Relaxed structures: amorphous Al55B45 oxynitride with 28% N

A learned potential made each cell by melting and quenching, and DFT then relaxed it at 0 K.

A cell of the glass, with its volume free (Al24B20N16O42), relaxed in r2SCAN+rVV10:
102
Lattice="10.0796 0 0 0 10.0796 0 0 0 10.0796" pbc="T T T"
O 6.037 6.745 0.135
O 2.347 2.953 0.326
O 5.311 3.157 0.266
O 7.272 1.024 0.605
Al 8.849 0.098 0.652
Al 1.248 1.621 0.832
Al 3.901 2.046 0.831
O 8.324 3.457 0.816
Al 1.889 4.573 0.821
B 6.114 0.175 0.868
N 3.537 5.542 0.932
B 9.066 6.725 0.857
N 0.425 7.024 0.882
O 3.885 8.134 0.986
Al 4.939 4.433 1.343
O 2.595 0.742 1.397
O 5.004 0.844 1.554
Al 6.49 7.439 1.768
Al 3.784 9.663 1.783
O 6.489 9.218 1.875
N 8.245 7.009 2.001
O 0.191 1.883 2.178
Al 9.355 3.459 2.161
Al 3.599 6.902 2.267
N 0.835 4.51 2.403
O 6.234 4.9 2.406
O 9.03 9.804 2.379
O 3.998 3.307 2.482
Al 0.832 6.372 2.568
N 5.247 6.942 3.164
B 5.51 5.543 3.357
O 2.301 6.792 3.353
B 8.571 7.269 3.352
O 3.647 9.064 3.399
Al 7.535 9.804 3.53
Al 0.101 0.634 3.568
O 6.611 1.612 3.684
B 3.861 3.879 3.718
O 9.037 3.441 3.925
O 9.773 6.721 3.865
O 1.351 9.54 3.981
Al 0.768 3.777 4.239
O 4.708 4.805 4.237
N 7.709 7.971 4.269
B 2.56 9.123 4.289
O 2.761 3.548 4.514
O 8.734 0.746 4.614
O 1.178 1.973 4.575
B 2.53 2.152 4.657
Al 7.891 2.33 4.739
Al 4.831 8.026 4.67
Al 5.333 1.191 4.787
O 3.59 1.348 4.786
O 5.753 9.549 4.874
B 7.3 7.197 5.415
Al 9.971 6.348 5.589
N 3.155 8.533 5.575
O 0.645 4.734 5.78
O 7.122 3.476 5.914
O 8.226 6.191 5.906
N 5.94 7.2 6.013
B 2.314 7.393 5.992
O 2.95 6.174 6.102
O 6.293 1.289 6.34
N 0.957 7.56 6.401
Al 6.087 9.58 6.693
B 3.152 9.469 6.847
Al 7.688 4.788 6.983
B 6.262 2.584 7.069
O 4.925 3.027 7.141
B 0.815 8.83 7.057
O 9.28 1.819 7.328
B 3.405 5.731 7.289
B 5.73 6.565 7.283
N 1.838 9.821 7.259
O 7.452 8.931 7.448
N 4.41 9.671 7.497
Al 1.028 4.204 7.597
O 1.702 2.508 7.722
O 9.746 9.291 7.683
O 2.931 4.58 7.821
B 8.585 2.811 7.898
O 4.396 6.525 7.946
Al 0.633 0.993 7.95
Al 3.461 2.789 8.011
N 9.206 4.199 7.97
N 6.692 5.867 8.034
N 7.179 2.777 8.244
B 8.493 9.013 8.274
B 4.609 0.222 8.787
O 3.89 1.384 9.131
B 9.392 5.106 9.147
O 2.245 7.17 9.192
N 0.791 5.194 9.343
B 7.058 6.201 9.363
O 8.444 8.917 9.615
O 5.546 9.775 9.643
Al 3.936 6.907 9.736
O 0.163 0.909 9.765
N 8.465 6.029 9.768
B 1.169 6.598 9.777
Al 7.025 2.689 10.053

A cell of the glass, with its volume free (Al25B20N17O42), relaxed in r2SCAN+rVV10:
104
Lattice="10.2827 0 0 0 10.2827 0 0 0 10.2827" pbc="T T T"
O 4.907 1.159 0.121
O 2.985 3.173 0.13
Al 0.473 5.859 0.077
N 5.848 3.724 0.188
B 9.467 1.665 0.346
O 2.009 0.5 0.469
N 6.266 8.564 0.622
Al 4.876 9.777 0.736
O 8.16 1.448 0.834
O 9.265 6.528 0.757
Al 1.763 2.149 0.922
O 0.046 2.44 1.065
Al 8.373 4.978 1.232
Al 4.456 2.593 1.28
B 5.782 4.67 1.337
O 0.976 4.865 1.375
O 6.689 5.715 1.593
O 10.239 8.896 1.577
B 8.107 1.959 2.089
Al 6.24 7.489 2.13
O 7.851 3.317 2.244
O 4.844 4.259 2.207
O 2.954 2.171 2.309
Al 9.253 7.438 2.321
O 4.864 10.041 2.497
B 0.52 5.008 2.629
B 0.983 8.592 2.582
O 2.233 8.961 2.599
O 4.686 7.488 2.885
O 5.413 2.09 3.013
N 9.343 5.357 2.97
O 8.448 1.123 3.117
N 7.716 8.058 3.251
B 2.598 1.356 3.404
O 0.376 7.658 3.449
B 5.079 0.788 3.544
O 1.262 1.162 3.465
Al 3.697 9.031 3.586
Al 8.244 4.063 3.775
N 1.376 5.137 3.758
Al 7.832 9.878 3.913
Al 5.016 3.606 4.003
B 2.67 5.097 4.072
N 3.677 0.803 4.242
Al 10.099 1.445 4.369
O 6.222 0.219 4.486
N 3.915 5.092 4.482
O 9.333 3.079 4.608
O 6.67 4.191 4.566
Al 0.009 6.156 4.587
Al 4.646 6.851 4.573
B 7.668 7.206 4.567
N 6.46 6.561 4.945
O 9.369 10.16 4.876
O 8.828 6.863 5.216
N 3.815 8.286 5.23
B 6.396 5.25 5.498
O 0.696 1.964 5.88
O 4.648 2.887 5.864
Al 3.872 1.177 6.052
O 0.265 5.121 6.094
Al 10.038 3.403 6.198
B 9.154 9.809 6.24
Al 6.626 0.155 6.336
O 7.612 1.611 6.48
N 7.908 9.126 6.452
O 2.57 0.198 6.805
N 5.829 4.933 6.767
Al 3.659 8.988 6.87
B 5.022 3.747 6.951
O 10.095 10.04 7.173
N 5.034 0.264 7.26
Al 1.073 0.976 7.289
B 6.044 6.277 7.53
B 7.852 2.364 7.599
N 8.951 3.317 7.631
Al 0.827 5.723 7.604
O 4.933 7.066 7.733
Al 8.472 7.906 7.737
O 7.314 6.595 7.85
O 2.56 7.875 7.795
O 2.465 5.096 7.862
O 0.153 7.378 7.87
O 1.574 2.31 8.275
N 4.542 3.327 8.279
Al 3.463 6.478 8.583
B 1.383 7.874 8.62
Al 5.319 1.514 8.669
N 6.968 2.287 8.724
Al 2.704 3.487 8.676
B 9.133 4.058 8.818
O 0.013 4.885 8.944
B 4.915 4.228 9.441
N 8.468 8.677 9.443
O 1.225 9.101 9.366
O 9.843 0.886 9.612
O 1.736 6.796 9.616
B 7.095 3.277 9.724
O 4.396 5.439 9.673
N 8.264 4.074 9.934
B 7.339 8.628 10.124
O 3.532 9.039 10.14
Al 9.926 9.528 10.118
B 2.345 9.671 10.133

A cell of the glass, with its volume free (Al24B20N16O42), relaxed in r2SCAN+rVV10:
102
Lattice="10.2389 0 0 0 10.2389 0 0 0 10.2389" pbc="T T T"
Al 2.408 9.762 0.007
B 8.118 0.891 0.235
B 8.598 6.61 0.795
O 1.151 6.706 0.846
N 0.843 9.79 1.008
Al 9.332 9.435 1.053
O 5.501 9.526 1.149
O 2.529 3.566 1.166
N 5.473 4.63 1.163
N 7.958 5.373 1.24
Al 3.644 5.02 1.386
O 5.134 1.654 1.452
B 6.504 5.616 1.542
N 8.388 7.851 1.49
N 8.481 0.771 1.551
B 8.611 4.19 1.805
O 2.898 0.091 1.884
Al 5.876 3.071 2.013
B 1.496 0.21 2.084
N 9.849 3.591 2.098
N 6.133 6.85 2.19
Al 1.313 3.11 2.374
O 7.57 3.351 2.422
B 7.261 7.75 2.4
Al 4.564 0.116 2.463
Al 1.606 7.099 2.462
Al 9.176 1.935 2.795
N 3.208 6.13 2.912
N 0.962 1.302 3.032
O 1.304 8.56 3.331
Al 4.781 7.087 3.473
O 7.226 8.451 3.581
O 2.349 3.882 3.652
O 0.927 5.868 3.674
O 5.63 3.073 3.784
O 4.47 8.81 3.779
B 2.308 5.312 3.878
N 4.716 0.84 4.156
Al 7.397 3.555 4.325
O 8.147 5.294 4.38
B 8.274 8.778 4.395
B 1.19 1.139 4.499
O 8.506 2.224 4.467
B 4.867 2.166 4.552
Al 9.714 6.06 4.645
B 1.486 8.866 4.658
B 4.739 9.792 4.812
O 8.533 10.002 4.752
O 9.032 7.719 4.943
O 5.276 6.302 5.05
O 1.473 10.174 5.066
N 1.143 2.265 5.436
Al 2.536 3.371 5.375
O 2.613 5.245 5.492
O 4.205 2.814 5.63
Al 6.903 5.781 5.623
O 1.68 7.921 5.583
Al 8.204 1.047 5.879
O 6.745 4.076 5.915
O 5.072 9.497 6.078
Al 4.144 5.808 6.326
O 6.574 1.642 6.38
O 10.186 6.103 6.37
B 0.254 2.318 6.56
Al 1.591 6.713 6.784
Al 9.085 7.487 6.784
O 9.557 1.42 6.884
Al 5.646 3.121 6.987
N 7.411 6.804 7.041
Al 5.904 0.199 7.314
O 0.333 3.486 7.336
O 7.681 9.977 7.337
O 3.309 6.893 7.36
O 4.783 4.68 7.468
N 9.691 8.781 7.869
O 4.852 1.738 8.039
B 6.728 6.855 8.178
B 8.683 9.704 8.219
B 0.777 8.651 8.399
O 2.733 2.731 8.52
B 10.049 3.677 8.59
O 1.652 9.616 8.639
B 3.627 1.758 8.7
N 1.183 7.18 8.67
O 6.499 3.723 8.765
O 5.712 9.699 8.942
O 8.825 3.16 8.999
Al 2.968 6.95 9.108
B 7.526 2.949 9.187
Al 5.242 4.993 9.295
N 5.966 6.79 9.269
O 0.581 4.329 9.481
O 8.625 10.093 9.611
O 3.58 0.835 9.728
Al 2.251 3.947 9.67
N 3.453 5.347 9.799
O 7.132 1.747 9.873
O 9.353 6.619 9.875
B 0.467 6.737 9.883
O 3.539 8.269 10.11
Al 5.321 8.361 10.059
Al 5.391 0.722 10.198

A cell of the glass, with its volume free (Al24B20N16O42), relaxed in r2SCAN+rVV10:
102
Lattice="10.099 0 0 0 10.099 0 0 0 10.099" pbc="T T T"
Al 4.707 1.394 0.019
N 3.578 4.622 0.087
B 5 4.221 0.216
O 1.641 6.556 0.186
B 1.489 7.951 0.206
Al 9.638 3.74 0.295
N 5.529 2.947 0.437
O 6.855 7.676 0.408
N 1.32 3.875 0.643
Al 1.593 0.609 0.658
Al 5.328 6.949 0.748
N 5.807 0.159 0.824
Al 8.208 6.595 0.787
O 9.414 7.909 0.895
O 8.565 2.519 1.04
O 9.083 5.133 1.187
N 1.724 8.911 1.213
Al 2.44 5.411 1.398
O 1.265 1.783 1.987
B 1.38 3.282 2.027
O 9.009 0.084 2.27
Al 0.064 8.768 2.299
B 5.52 10.025 2.25
O 5.293 6.936 2.501
Al 9.62 1.85 2.599
O 7.537 6.11 2.598
O 2.804 6.679 2.609
O 2.332 4.061 2.797
Al 2.87 8.538 2.838
N 4.145 9.946 2.775
O 0.054 3.543 2.905
B 7.89 0.454 3.031
Al 8.897 4.922 3.042
B 6.262 6.103 3.086
N 6.601 10.019 3.281
O 9.628 7.634 3.459
O 1.397 9.383 3.571
O 8.199 1.645 3.698
Al 4.028 6.267 3.974
B 3.977 0.445 4.078
N 5.65 5.289 4.069
B 1.516 0.514 4.183
O 0.037 5.572 4.284
O 0.374 1.24 4.392
O 7.822 4.135 4.398
Al 1.529 4.508 4.37
O 2.763 0.938 4.545
B 9.89 6.97 4.597
B 6.287 0.299 4.674
B 6.344 4.239 4.708
O 3.684 7.862 4.699
O 5.005 0.606 4.992
O 2.973 5.341 5.069
Al 8.96 1.286 5.392
O 5.961 3.318 5.612
O 7.268 0.414 5.665
B 8.255 4.065 5.815
O 1.497 3.662 5.904
N 9.8 7.499 5.903
B 0.161 8.805 6.2
O 1.548 8.928 6.34
N 8.866 2.882 6.424
O 7.964 5.19 6.462
Al 3.506 7.832 6.464
O 9.45 9.909 6.464
Al 2.861 4.643 6.745
O 7.433 7.859 7.049
B 2.285 9.963 6.967
Al 8.774 6.531 7.184
O 5.116 7.143 7.188
O 1.733 1.044 7.27
Al 5.575 3.122 7.32
Al 0.429 3.706 7.341
N 3.595 9.49 7.253
Al 7.783 9.783 7.347
B 6.122 8.052 7.4
O 4.508 4.535 7.509
O 0.268 5.498 7.515
O 2.762 6.423 7.547
B 4.743 0.103 7.71
B 8.333 2.74 7.916
N 5.971 9.398 7.996
N 4.697 1.561 8.05
Al 2.838 1.927 8.248
O 7.049 3.373 8.288
N 2.118 3.629 8.321
N 8.146 1.351 8.488
Al 1.234 6.533 8.48
Al 4.373 6.023 8.601
O 9.379 3.46 8.708
O 8.897 6.832 9.032
O 0.808 8.23 9.049
N 8.584 9.29 9.13
B 9.154 0.527 9.173
B 9.373 8.126 9.529
O 0.23 0.878 9.725
B 2.373 3.925 9.719
O 4.133 7.38 9.733
Al 6.784 9.26 9.766
Al 7.197 2.425 9.943
O 2.956 1.309 9.952
O 5.809 5.376 10.083

A cell of the glass, with its volume free (Al25B20N17O42), relaxed in r2SCAN+rVV10:
104
Lattice="10.2383 0 0 0 10.2383 0 0 0 10.2383" pbc="T T T"
O 4.764 2.598 0.011
B 6.3 2.565 0.102
N 6.927 1.197 0.181
O 8.497 6.956 0.415
B 0.932 3.849 0.507
B 7.343 6.152 0.537
O 2.235 7.355 0.627
Al 0.934 8.448 0.775
Al 6.358 9.74 0.78
Al 3.539 8.556 0.962
O 1.682 4.88 1.063
Al 3.263 5.887 1.078
N 2.372 1.882 1.371
O 10.072 3.666 1.367
O 2.153 9.643 1.398
O 6.521 3.075 1.495
Al 3.937 2.783 1.746
O 4.308 4.574 1.742
O 6.655 8.2 1.713
B 1.67 0.69 1.76
O 7.223 5.823 1.902
O 9.811 8.573 1.896
Al 7.221 1.508 2.079
N 4.297 7.378 2.143
B 9.528 9.956 2.149
N 0.301 0.726 2.178
Al 6.017 4.582 2.213
O 8.225 10.234 2.216
Al 8.461 7.241 2.327
O 5.807 0.415 2.437
Al 9.991 2.406 2.624
B 5.599 7.854 2.557
Al 0.727 4.888 2.701
O 9.731 6.089 3.048
O 8.325 2.319 3.243
O 2.194 5.642 3.403
N 4.181 2.606 3.605
O 0.492 3.461 3.811
O 6.11 4.177 3.879
Al 3.856 7.44 4.014
N 5.63 8.159 3.989
Al 5.704 10.045 4.108
O 8.253 7.381 4.182
B 5.133 3.357 4.357
B 3.517 1.618 4.498
B 9.564 6.686 4.462
B 2.727 5.237 4.581
O 0.318 7.64 4.712
N 2.595 8.473 4.75
O 4.003 5.728 4.828
Al 8.245 1.92 4.938
N 4.341 0.492 5.067
N 2.252 1.556 5.079
Al 6.817 7.505 5.234
B 1.519 7.747 5.333
N 6.971 0.686 5.354
O 9.849 1.321 5.386
Al 1.101 2.867 5.435
O 2.011 4.598 5.566
O 9.513 5.656 5.563
Al 2.668 10.071 5.705
O 5.16 3.23 5.788
O 6.589 5.891 5.865
B 9.946 0.186 6.146
O 8.094 3.15 6.129
B 7.52 9.8 6.133
Al 5.405 1.475 6.186
Al 7.992 4.9 6.169
Al 4.959 5.356 6.443
O 6.72 8.759 6.425
O 8.851 9.677 6.476
O 0.894 9.959 6.635
N 1.732 7.181 6.724
Al 0.849 5.414 6.78
O 4.287 6.9 7.01
B 3.204 7.655 7.109
N 0.481 3.356 7.2
N 3.104 9.039 7.64
Al 8.937 2.978 7.829
Al 1.268 8.684 7.835
O 4.915 1.343 7.88
O 2.859 3.378 7.883
N 8.209 4.736 8.034
O 8.52 7.134 7.959
N 5.373 4.612 8.115
B 1.542 3.241 8.2
B 9.064 5.897 8.219
O 0.166 5.762 8.402
O 8.643 1.35 8.527
Al 4.436 3.024 8.521
Al 3.945 0.029 8.728
B 6.86 4.564 8.761
O 2.562 0.937 9.298
O 6.977 3.239 9.301
B 5.153 5.557 9.262
Al 8.785 8.146 9.287
B 7.857 0.718 9.43
O 0.282 8.675 9.359
N 1.273 2.981 9.648
O 7.776 9.516 9.606
O 3.991 5.997 9.721
N 6.497 5.671 9.786
B 2.089 1.889 10.142
O 4.713 9.451 10.2

A cell of the glass, with its volume free (Al24B20N16O42), relaxed in r2SCAN+rVV10:
102
Lattice="10.3407 0 0 0 10.3407 0 0 0 10.3407" pbc="T T T"
O 7.01 0.569 0.153
O 4.152 1.347 0.156
O 0.205 8.581 0.201
B 4.211 5.501 0.361
B 2.545 9.484 0.422
O 1.56 0.125 0.474
B 6.884 4.416 0.643
Al 0.686 6.872 0.633
B 0.321 9.928 0.6
O 6.39 3.035 0.659
O 0.696 3.568 0.761
O 9.5 6.197 0.884
N 5.671 8.996 0.93
O 9.589 0.315 0.983
N 4.582 6.818 1.001
B 6.735 9.875 1.135
O 3.264 4.87 1.199
B 5.642 7.737 1.639
O 2.956 9.031 1.616
Al 2.044 3.674 1.766
Al 4.133 1.363 1.882
O 6.916 4.876 1.915
B 6.672 2.552 2.056
O 1.57 6.786 2.157
N 7.495 9.793 2.343
Al 8.67 0.865 2.427
O 2.604 2.1 2.386
O 7.959 2.4 2.413
Al 3.365 6.285 2.508
N 5.556 2.07 2.734
N 6.444 7.524 2.803
B 3.363 9.212 2.94
B 0.637 7.122 3.227
B 7.243 8.656 3.162
Al 6.414 5.74 3.317
O 0.194 8.419 3.255
N 3.769 0.194 3.376
O 2.224 4.443 3.355
O 4.641 5.345 3.552
N 3.514 7.949 3.644
B 2.793 1.385 3.761
O 9.669 0.686 3.887
N 0.298 6.11 4.146
B 0.396 1.626 4.204
Al 5.178 1.18 4.297
O 0.209 2.943 4.279
Al 3.693 4.064 4.302
O 1.594 0.983 4.352
Al 9.57 9.246 4.447
O 7.828 8.756 4.495
O 3.706 2.303 4.619
Al 0.979 4.495 4.693
B 4.308 7.921 4.728
O 7.175 5.399 4.822
B 10.257 6.33 5.481
N 6.146 0.562 5.668
O 2.795 4.704 5.672
O 10.002 7.705 5.791
N 5.152 7.861 5.755
Al 6.59 9.122 5.836
B 6.862 5.114 6.101
O 10.063 9.887 6.139
N 0.079 5.232 6.393
B 0.203 8.654 6.585
B 4.809 6.69 6.682
O 7.653 4.202 6.83
O 10.297 2.316 6.896
B 2.882 5.267 6.942
N 5.7 5.574 6.86
Al 9.312 3.881 7.159
N 3.401 6.611 7.193
Al 9.485 0.814 7.265
Al 6.255 1.393 7.282
O 7.527 8.754 7.297
O 0.949 8.474 7.687
O 7.93 1.319 7.924
O 2.217 4.514 7.881
Al 1.352 2.919 7.993
O 2.324 1.555 8.263
O 5.793 2.85 8.314
Al 0.612 5.562 8.302
O 5.223 0.503 8.435
Al 2.454 7.712 8.373
Al 5.926 4.64 8.481
B 6.996 8.265 8.456
O 9.578 6.715 8.583
O 5.709 7.875 8.584
N 10.275 3.958 8.805
O 9.687 10.237 8.778
Al 3.543 0.579 8.942
Al 9.629 8.463 8.967
O 4.52 5.024 9.518
O 1.638 6.568 9.478
O 7.9 8.129 9.541
N 3.157 9.077 9.484
Al 8.591 0.971 9.752
Al 5.747 1.801 9.79
N 7.177 5.052 9.763
Al 8.394 6.315 9.928
Al 4.75 8.194 9.983
B 10.087 3.376 10.124
O 9.058 2.523 10.242
